Relaxed structures: Ta11Ru

Films of Ta11Ru with (001) faces were cut to different thicknesses. Each has the bulk's composition, and bare surfaces. Indices refer to the conventional cell of the ordered crystal (Immm). On the cubic axes of the simpler crystal in which Ru and Ta aren't told apart, (001) is of the type {110}. The in-plane lattice was held at the bulk's, and all atoms relaxed.

Ta11Ru (Immm), relaxed in PBEsol:
{"group": "Immm", "cell": {"a": 4.607, "b": 6.535, "c": 13.734}, "sites": [["Ru", "2d", 0, 0.5, 0], ["Ta", "2a", 0, 0, 0], ["Ta", "4h", 0, 0.2427, 0.5], ["Ta", "4i", 0, 0, 0.3301], ["Ta", "4j", 0, 0.5, 0.3353], ["Ta", "8l", 0, 0.2537, 0.1636]]}

The (001) surface of Ta11Ru (Immm), 6.9 Å film, relaxed in r2SCAN:
12
Lattice="6.5844 0 0 0 4.6303 0 0 0 17.6674" pbc="T T F"
Ta 0 0 6.544
Ta 3.292 0 6.608
Ta 1.607 2.315 6.625
Ta 4.977 2.315 6.625
Ta 1.615 0 8.834
Ta 4.969 0 8.834
Ru 0 2.315 8.834
Ta 3.292 2.315 8.834
Ta 1.607 2.315 11.043
Ta 4.977 2.315 11.043
Ta 0 0 11.124
Ta 3.292 0 11.06

The (001) surface of Ta11Ru (Immm), 6.9 Å film, relaxed in PBEsol:
12
Lattice="6.535 0 0 0 4.6073 0 0 0 17.6674" pbc="T T F"
Ta 0 0 6.569
Ta 3.267 0 6.613
Ta 1.597 2.304 6.63
Ta 4.938 2.304 6.63
Ta 1.607 0 8.834
Ta 4.928 0 8.834
Ru 0 2.304 8.834
Ta 3.267 2.304 8.834
Ta 1.597 2.304 11.037
Ta 4.938 2.304 11.037
Ta 0 0 11.099
Ta 3.267 0 11.054

The (001) surface of Ta11Ru (Immm), 13.7 Å film, relaxed in r2SCAN:
24
Lattice="6.5844 0 0 0 4.6303 0 0 0 24.5352" pbc="T T F"
Ta 0 0 6.528
Ta 3.292 0 6.636
Ta 1.6 2.315 6.635
Ta 4.984 2.315 6.635
Ta 1.597 0 8.813
Ta 4.987 0 8.813
Ru 0 2.315 8.796
Ta 3.292 2.315 8.822
Ta 3.292 0 11.091
Ta 1.624 2.315 11.091
Ta 4.96 2.315 11.091
Ta 0 0 11.162
Ta 1.668 0 13.444
Ta 4.916 0 13.444
Ta 0 2.315 13.445
Ta 3.292 2.315 13.373
Ta 0 0 15.713
Ru 3.292 0 15.739
Ta 1.695 2.315 15.723
Ta 4.889 2.315 15.723
Ta 1.692 0 17.901
Ta 4.892 0 17.901
Ta 0 2.315 17.899
Ta 3.292 2.315 18.007

The (001) surface of Ta11Ru (Immm), 13.7 Å film, relaxed in PBEsol:
24
Lattice="6.535 0 0 0 4.6073 0 0 0 24.5352" pbc="T T F"
Ta 0 0 6.57
Ta 3.267 0 6.653
Ta 1.59 2.304 6.661
Ta 4.945 2.304 6.661
Ta 1.595 0 8.832
Ta 4.94 0 8.832
Ru 0 2.304 8.821
Ta 3.267 2.304 8.843
Ta 3.267 0 11.104
Ta 1.615 2.304 11.1
Ta 4.92 2.304 11.1
Ta 0 0 11.16
Ta 1.652 0 13.435
Ta 4.883 0 13.435
Ta 0 2.304 13.431
Ta 3.267 2.304 13.376
Ta 0 0 15.692
Ru 3.267 0 15.714
Ta 1.673 2.304 15.703
Ta 4.862 2.304 15.703
Ta 1.678 0 17.874
Ta 4.857 0 17.874
Ta 0 2.304 17.882
Ta 3.267 2.304 17.965

The (001) surface of Ta11Ru (Immm), 20.6 Å film, relaxed in r2SCAN:
36
Lattice="6.5844 0 0 0 4.6303 0 0 0 31.403" pbc="T T F"
Ta 0 0 6.51
Ta 3.292 0 6.609
Ta 1.6 2.315 6.61
Ta 4.984 2.315 6.61
Ta 1.598 0 8.792
Ta 4.986 0 8.792
Ru 0 2.315 8.783
Ta 3.292 2.315 8.803
Ta 0 0 11.146
Ta 3.292 0 11.067
Ta 1.625 2.315 11.066
Ta 4.96 2.315 11.066
Ta 1.671 0 13.439
Ta 4.913 0 13.439
Ta 0 2.315 13.428
Ta 3.292 2.315 13.352
Ta 0 0 15.702
Ru 3.292 0 15.702
Ta 1.699 2.315 15.702
Ta 4.885 2.315 15.702
Ta 1.671 0 17.964
Ta 4.913 0 17.964
Ta 0 2.315 17.975
Ta 3.292 2.315 18.051
Ta 0 0 20.257
Ta 3.292 0 20.336
Ta 1.625 2.315 20.337
Ta 4.96 2.315 20.337
Ta 1.598 0 22.611
Ta 4.986 0 22.611
Ru 0 2.315 22.62
Ta 3.292 2.315 22.6
Ta 3.292 0 24.794
Ta 1.6 2.315 24.793
Ta 4.984 2.315 24.793
Ta 0 0 24.894

The (001) surface of Ta11Ru (Immm), 20.6 Å film, relaxed in PBEsol:
36
Lattice="6.535 0 0 0 4.6073 0 0 0 31.403" pbc="T T F"
Ta 0 0 6.578
Ta 3.267 0 6.658
Ta 1.588 2.304 6.667
Ta 4.947 2.304 6.667
Ta 1.594 0 8.837
Ta 4.941 0 8.837
Ru 0 2.304 8.831
Ta 3.267 2.304 8.846
Ta 3.267 0 11.105
Ta 1.615 2.304 11.1
Ta 4.92 2.304 11.1
Ta 0 0 11.168
Ta 0 2.304 13.438
Ta 3.267 2.304 13.378
Ta 1.657 0 13.453
Ta 4.878 0 13.453
Ta 0 0 15.702
Ru 3.267 0 15.702
Ta 1.679 2.304 15.702
Ta 4.856 2.304 15.702
Ta 1.657 0 17.95
Ta 4.878 0 17.95
Ta 0 2.304 17.965
Ta 3.267 2.304 18.025
Ta 0 0 20.235
Ta 3.267 0 20.298
Ta 1.615 2.304 20.304
Ta 4.92 2.304 20.304
Ta 1.594 0 22.566
Ta 4.941 0 22.566
Ru 0 2.304 22.572
Ta 3.267 2.304 22.557
Ta 3.267 0 24.745
Ta 1.588 2.304 24.736
Ta 4.947 2.304 24.736
Ta 0 0 24.825
